Relaxed structures from a DFT study of SiCH2CHCH2 adsorbed on Ni-terminated δ-Ni2Si(100) (axes b < a < c)

They can include metastable forms and reference structures, such as a clean host or a free molecule. Learned potentials proposed many of the starting structures, and made any amorphous part.

A slab (C3H5Ni48Si25), relaxed in rev-vdW-DF2 with the first 32 atoms held:
81
Lattice="10.2355 0 0 -0.551 10.2207 0 0 0 22.5" pbc="T T F"
Ni 0.311 1.679 6
Ni 7.85 4.234 6
Ni 5.154 6.789 6
Ni 2.457 9.344 6
Ni 4.737 0.949 6.646
Ni 2.041 3.504 6.646
Ni 9.58 6.059 6.646
Ni 6.883 8.614 6.646
Si 9.008 0.055 6.872
Si 6.311 2.61 6.872
Si 3.615 5.165 6.872
Si 0.918 7.72 6.872
Si 2.542 1.332 7.232
Si -0.155 3.887 7.232
Si 7.384 6.443 7.232
Si 4.687 8.998 7.232
Ni 8.507 2.226 7.459
Ni 5.81 4.782 7.459
Ni 3.114 7.337 7.459
Ni 0.417 9.892 7.459
Ni 6.777 0.401 8.104
Ni 4.081 2.956 8.104
Ni 1.384 5.511 8.104
Ni 8.923 8.067 8.104
Ni 0.762 2.154 8.508
Ni 8.3 4.709 8.508
Ni 5.604 7.264 8.508
Ni 2.907 9.819 8.508
Ni 9.268 0.329 9.154
Ni 6.571 2.884 9.154
Ni 3.874 5.439 9.154
Ni 1.178 7.994 9.154
Si 5.003 1.218 9.325
Si 9.835 6.348 9.31
Si 2.312 3.77 9.38
Si 7.15 8.899 9.392
Si 8.724 2.468 9.782
Si 6.036 5.032 9.788
Si 3.329 7.561 9.813
Si 0.65 10.117 9.785
Ni 2.789 1.559 9.94
Ni 0.079 4.149 9.878
Ni 7.622 6.703 9.929
Ni 4.924 9.242 9.929
Ni 4.491 3.402 10.526
Ni 7.22 0.867 10.561
Ni 1.803 5.901 10.619
Ni 9.364 8.553 10.58
Ni 0.344 1.697 10.902
Ni 5.202 6.851 11.038
Ni 7.861 4.233 11.066
Ni 2.433 9.346 11.082
Ni 4.772 0.911 11.546
Ni 9.571 6.092 11.527
Ni 1.976 3.395 11.618
Ni 6.864 8.597 11.628
Si 9.985 3.968 12.145
Si 6.303 2.561 12.249
Ni 5.747 4.774 12.223
Si 2.646 1.225 12.275
Ni 8.557 2.157 12.307
Si 3.491 5.036 12.287
Si 7.377 6.409 12.252
Ni 3.096 7.26 12.26
Si 0.869 7.673 12.283
Si 4.651 8.973 12.261
Ni 0.351 9.933 12.384
Si 8.328 10.138 12.56
Ni 6.703 0.379 12.948
Ni 4.102 2.891 12.87
Ni 8.904 7.985 12.947
Ni 1.307 5.418 13.055
Si 0.409 1.807 13.281
C 0.608 4.287 14.815
C 0.866 2.8 14.892
H 9.791 4.578 14.908
H 1.927 2.594 15.102
C 1.574 5.265 15.078
H 2.597 4.968 15.322
H 1.266 6.253 15.429
H 0.263 2.374 15.713

A slab (C3H5Ni48Si25), relaxed in rev-vdW-DF2 with the first 32 atoms held:
81
Lattice="10.2355 0 0 -0.551 10.2207 0 0 0 22.5" pbc="T T F"
Ni 0.311 1.679 6
Ni 7.85 4.234 6
Ni 5.154 6.789 6
Ni 2.457 9.344 6
Ni 4.737 0.949 6.646
Ni 2.041 3.504 6.646
Ni 9.58 6.059 6.646
Ni 6.883 8.614 6.646
Si 9.008 0.055 6.872
Si 6.311 2.61 6.872
Si 3.615 5.165 6.872
Si 0.918 7.72 6.872
Si 2.542 1.332 7.232
Si -0.155 3.887 7.232
Si 7.384 6.443 7.232
Si 4.687 8.998 7.232
Ni 8.507 2.226 7.459
Ni 5.81 4.782 7.459
Ni 3.114 7.337 7.459
Ni 0.417 9.892 7.459
Ni 6.777 0.401 8.104
Ni 4.081 2.956 8.104
Ni 1.384 5.511 8.104
Ni 8.923 8.067 8.104
Ni 0.762 2.154 8.508
Ni 8.3 4.709 8.508
Ni 5.604 7.264 8.508
Ni 2.907 9.819 8.508
Ni 9.268 0.329 9.154
Ni 6.571 2.884 9.154
Ni 3.874 5.439 9.154
Ni 1.178 7.994 9.154
Si 4.979 1.192 9.27
Si 2.28 3.792 9.345
Si 9.838 6.338 9.371
Si 7.149 8.874 9.374
Si 8.77 2.493 9.729
Si 6.045 5.041 9.755
Si 3.358 7.57 9.806
Si 0.628 10.148 9.808
Ni 2.762 1.59 9.899
Ni 4.928 9.232 9.946
Ni 0.085 4.149 9.968
Ni 7.618 6.697 9.972
Ni 7.326 0.808 10.522
Ni 1.795 5.976 10.539
Ni 9.353 8.505 10.541
Ni 4.409 3.485 10.591
Ni 7.913 4.275 10.993
Ni 0.212 1.746 11.13
Ni 5.222 6.718 11.124
Ni 2.449 9.35 11.059
Ni 4.656 0.907 11.493
Si 6.259 2.551 11.542
Ni 2.031 3.474 11.592
Ni 9.561 6.059 11.61
Ni 6.829 8.641 11.631
Si 2.501 1.314 12.204
Ni 3.107 7.296 12.241
Ni 0.348 9.891 12.241
Si 8.881 0.069 12.322
Si -0.174 3.892 12.32
Si 3.614 5.066 12.266
Si 7.363 6.434 12.311
Si 0.859 7.679 12.3
Si 4.653 9.014 12.29
Ni 5.896 4.617 12.409
Ni 8.367 2.33 12.524
Ni 6.625 0.575 12.917
Ni 1.384 5.488 12.884
Ni 8.872 8.073 12.899
Ni 4.168 2.831 13.062
Si 6.529 2.701 13.905
C 3.387 2.299 14.931
H 2.324 2.545 14.927
C 4.325 3.309 15.145
H 3.641 1.26 15.156
H 3.979 4.345 15.196
C 5.74 3.053 15.607
H 6.188 3.933 16.089
H 5.827 2.181 16.271

A slab (C3H5Ni48Si25), relaxed in rev-vdW-DF2 with the first 32 atoms held:
81
Lattice="10.2355 0 0 -0.551 10.2207 0 0 0 22.5" pbc="T T F"
Ni 0.311 1.679 6
Ni 7.85 4.234 6
Ni 5.154 6.789 6
Ni 2.457 9.344 6
Ni 4.737 0.949 6.646
Ni 2.041 3.504 6.646
Ni 9.58 6.059 6.646
Ni 6.883 8.614 6.646
Si 9.008 0.055 6.872
Si 6.311 2.61 6.872
Si 3.615 5.165 6.872
Si 0.918 7.72 6.872
Si 2.542 1.332 7.232
Si -0.155 3.887 7.232
Si 7.384 6.443 7.232
Si 4.687 8.998 7.232
Ni 8.507 2.226 7.459
Ni 5.81 4.782 7.459
Ni 3.114 7.337 7.459
Ni 0.417 9.892 7.459
Ni 6.777 0.401 8.104
Ni 4.081 2.956 8.104
Ni 1.384 5.511 8.104
Ni 8.923 8.067 8.104
Ni 0.762 2.154 8.508
Ni 8.3 4.709 8.508
Ni 5.604 7.264 8.508
Ni 2.907 9.819 8.508
Ni 9.268 0.329 9.154
Ni 6.571 2.884 9.154
Ni 3.874 5.439 9.154
Ni 1.178 7.994 9.154
Si 2.316 3.776 9.319
Si 7.137 8.892 9.327
Si 5.007 1.231 9.391
Si 9.83 6.343 9.385
Si 8.739 2.456 9.782
Si 6.019 5.029 9.786
Si 3.33 7.565 9.807
Si 0.656 10.133 9.785
Ni 2.791 1.587 9.93
Ni 0.095 4.136 9.882
Ni 4.919 9.247 9.931
Ni 7.598 6.7 9.951
Ni 9.349 8.502 10.526
Ni 7.219 0.865 10.558
Ni 4.543 3.424 10.582
Ni 1.756 5.95 10.625
Ni 7.861 4.264 10.892
Ni 2.52 9.404 11.032
Ni 0.317 1.695 11.059
Ni 5.168 6.775 11.083
Ni 2.087 3.502 11.543
Ni 4.727 0.935 11.629
Ni 9.466 5.982 11.625
Ni 6.851 8.657 11.551
Si -0.061 3.787 12.144
Ni 3.052 7.328 12.243
Si 0.808 7.606 12.227
Ni 0.417 9.84 12.219
Si 8.964 0.053 12.252
Si 2.517 1.328 12.255
Ni 8.432 2.279 12.294
Si 3.574 5.122 12.309
Si 7.27 6.558 12.297
Si 4.673 8.972 12.265
Ni 5.862 4.725 12.379
Si 6.188 2.485 12.557
Ni 8.87 8.094 12.871
Ni 6.766 0.339 12.95
Ni 4.013 2.937 12.955
Ni 1.266 5.433 13.05
Si 8.02 4.394 13.264
C -0.061 5.556 14.884
H -0.256 6.635 14.902
C 8.942 4.699 14.959
C 1.244 5.132 15.098
H 9.184 3.693 15.336
H 1.452 4.081 15.316
H 2.006 5.852 15.406
H 8.22 5.165 15.649

A slab (C3H5Ni48Si25), relaxed in rev-vdW-DF2 with the first 32 atoms held:
81
Lattice="10.2355 0 0 -0.551 10.2207 0 0 0 22.5" pbc="T T F"
Ni 0.311 1.679 6
Ni 7.85 4.234 6
Ni 5.154 6.789 6
Ni 2.457 9.344 6
Ni 4.737 0.949 6.646
Ni 2.041 3.504 6.646
Ni 9.58 6.059 6.646
Ni 6.883 8.614 6.646
Si 9.008 0.055 6.872
Si 6.311 2.61 6.872
Si 3.615 5.165 6.872
Si 0.918 7.72 6.872
Si 2.542 1.332 7.232
Si -0.155 3.887 7.232
Si 7.384 6.443 7.232
Si 4.687 8.998 7.232
Ni 8.507 2.226 7.459
Ni 5.81 4.782 7.459
Ni 3.114 7.337 7.459
Ni 0.417 9.892 7.459
Ni 6.777 0.401 8.104
Ni 4.081 2.956 8.104
Ni 1.384 5.511 8.104
Ni 8.923 8.067 8.104
Ni 0.762 2.154 8.508
Ni 8.3 4.709 8.508
Ni 5.604 7.264 8.508
Ni 2.907 9.819 8.508
Ni 9.268 0.329 9.154
Ni 6.571 2.884 9.154
Ni 3.874 5.439 9.154
Ni 1.178 7.994 9.154
Si 5 1.221 9.283
Si 9.841 6.337 9.343
Si 2.3 3.784 9.35
Si 7.147 8.887 9.357
Si 3.364 7.603 9.694
Si 8.741 2.476 9.792
Si 6.024 5.026 9.807
Si 0.65 10.124 9.796
Ni 2.774 1.578 9.912
Ni 0.097 4.158 9.928
Ni 7.61 6.678 9.931
Ni 4.928 9.243 9.916
Ni 7.205 0.828 10.531
Ni 9.316 8.508 10.526
Ni 4.494 3.377 10.556
Ni 1.905 6.066 10.634
Ni 0.351 1.731 11.036
Ni 7.87 4.262 11.057
Ni 5.027 6.803 11.097
Ni 2.478 9.224 11.092
Ni 4.674 0.881 11.488
Ni 2.037 3.495 11.58
Ni 9.562 6.028 11.565
Ni 6.842 8.553 11.583
Si 2.476 1.31 12.222
Ni 8.488 2.167 12.233
Si 6.267 2.564 12.179
Si 3.529 5.126 12.239
Si 0.878 7.65 12.207
Si 4.663 8.918 12.215
Ni 0.361 9.859 12.203
Si -0.171 3.865 12.254
Ni 5.751 4.751 12.253
Si 7.353 6.394 12.26
Si 8.356 10.166 12.296
Ni 3.097 7.36 12.838
Ni 6.66 0.374 12.895
Ni 1.331 5.474 12.939
Ni 8.895 7.994 12.882
Ni 4.05 2.828 12.955
Si 4.683 0.858 13.889
C 3.659 8.298 14.674
H 4.733 8.12 14.817
H 2.123 9.825 14.776
C 2.804 7.185 14.854
C 3.211 9.719 14.924
H 3.238 6.236 15.177
H 1.768 7.358 15.161
H 3.413 9.968 15.984

A slab (C3H5Ni48Si25), relaxed in rev-vdW-DF2 with the first 32 atoms held:
81
Lattice="10.2355 0 0 -0.551 10.2207 0 0 0 22.5" pbc="T T F"
Ni 0.311 1.679 6
Ni 7.85 4.234 6
Ni 5.154 6.789 6
Ni 2.457 9.344 6
Ni 4.737 0.949 6.646
Ni 2.041 3.504 6.646
Ni 9.58 6.059 6.646
Ni 6.883 8.614 6.646
Si 9.008 0.055 6.872
Si 6.311 2.61 6.872
Si 3.615 5.165 6.872
Si 0.918 7.72 6.872
Si 2.542 1.332 7.232
Si -0.155 3.887 7.232
Si 7.384 6.443 7.232
Si 4.687 8.998 7.232
Ni 8.507 2.226 7.459
Ni 5.81 4.782 7.459
Ni 3.114 7.337 7.459
Ni 0.417 9.892 7.459
Ni 6.777 0.401 8.104
Ni 4.081 2.956 8.104
Ni 1.384 5.511 8.104
Ni 8.923 8.067 8.104
Ni 0.762 2.154 8.508
Ni 8.3 4.709 8.508
Ni 5.604 7.264 8.508
Ni 2.907 9.819 8.508
Ni 9.268 0.329 9.154
Ni 6.571 2.884 9.154
Ni 3.874 5.439 9.154
Ni 1.178 7.994 9.154
Si 4.979 1.194 9.273
Si 2.282 3.792 9.346
Si 9.837 6.338 9.371
Si 7.148 8.872 9.373
Si 8.771 2.492 9.732
Si 6.044 5.042 9.753
Si 3.358 7.57 9.806
Si 0.629 10.148 9.808
Ni 2.762 1.591 9.903
Ni 4.927 9.234 9.946
Ni 0.087 4.149 9.967
Ni 7.618 6.696 9.973
Ni 7.329 0.806 10.518
Ni 1.794 5.976 10.538
Ni 9.351 8.504 10.54
Ni 4.413 3.49 10.599
Ni 7.908 4.273 10.986
Ni 0.228 1.747 11.12
Ni 5.224 6.719 11.121
Ni 2.45 9.351 11.057
Ni 4.648 0.909 11.499
Si 6.252 2.542 11.547
Ni 2.038 3.481 11.594
Ni 9.557 6.057 11.609
Ni 6.83 8.641 11.632
Si 2.493 1.314 12.211
Ni 3.109 7.298 12.24
Ni 0.345 9.89 12.241
Si 8.881 0.061 12.327
Si -0.172 3.894 12.317
Si 3.623 5.07 12.286
Si 7.364 6.436 12.317
Si 0.859 7.68 12.294
Si 4.658 9.016 12.286
Ni 5.902 4.627 12.426
Ni 8.387 2.32 12.501
Ni 6.633 0.593 12.905
Ni 1.381 5.497 12.883
Ni 8.875 8.07 12.901
Ni 4.143 2.837 13.068
Si 6.586 2.832 13.878
H 2.342 2.868 14.943
C 3.364 3.246 14.975
H 4.245 1.3 15.204
C 4.428 2.377 15.185
H 3.477 4.307 15.214
C 5.796 2.829 15.617
H 5.791 3.836 16.057
H 6.293 2.118 16.291
